Relaxed crystal structures

KEuPdO3 (C2/m), relaxed in r2SCAN:
{"group": "C2/m", "cell": {"a": 13.131, "b": 3.923, "c": 7.33, "beta": 104.62}, "sites": [["K", "4i", 0.1434, 0, 0.0639], ["Eu", "4i", 0.1508, 0, 0.5768], ["Pd", "4i", 0.494, 0, 0.7228], ["O", "4i", 0.0058, 0, 0.3072], ["O", "4i", 0.3323, 0, 0.632], ["O", "4i", 0.3478, 0, 0.2223]]}

K2EuIO6 (Fm-3m), relaxed in r2SCAN:
{"group": "Fm-3m", "cell": {"a": 8.327}, "sites": [["K", "8c", 0.25, 0.25, 0.25], ["Eu", "4a", 0, 0, 0], ["I", "4b", 0.5, 0.5, 0.5], ["O", "24e", 0.2741, 0, 0]]}

EuOCl (P4/nmm), relaxed in r2SCANh:
{"group": "P4/nmm", "origin": 2, "cell": {"a": 3.928, "c": 6.873}, "sites": [["Eu", "2c", 0.25, 0.25, 0.1711], ["O", "2a", 0.75, 0.25, 0], ["Cl", "2c", 0.25, 0.25, 0.6322]]}

Ba2EuBiO6 (R-3), relaxed in HSE06:
{"group": "R-3", "cell": {"a": 6.134, "c": 14.83}, "sites": [["Ba", "6c", 0, 0, 0.2516], ["Eu", "3a", 0, 0, 0], ["Bi", "3b", 0, 0, 0.5], ["O", "18f", 0.2286, 0.35, 0.0859]]}
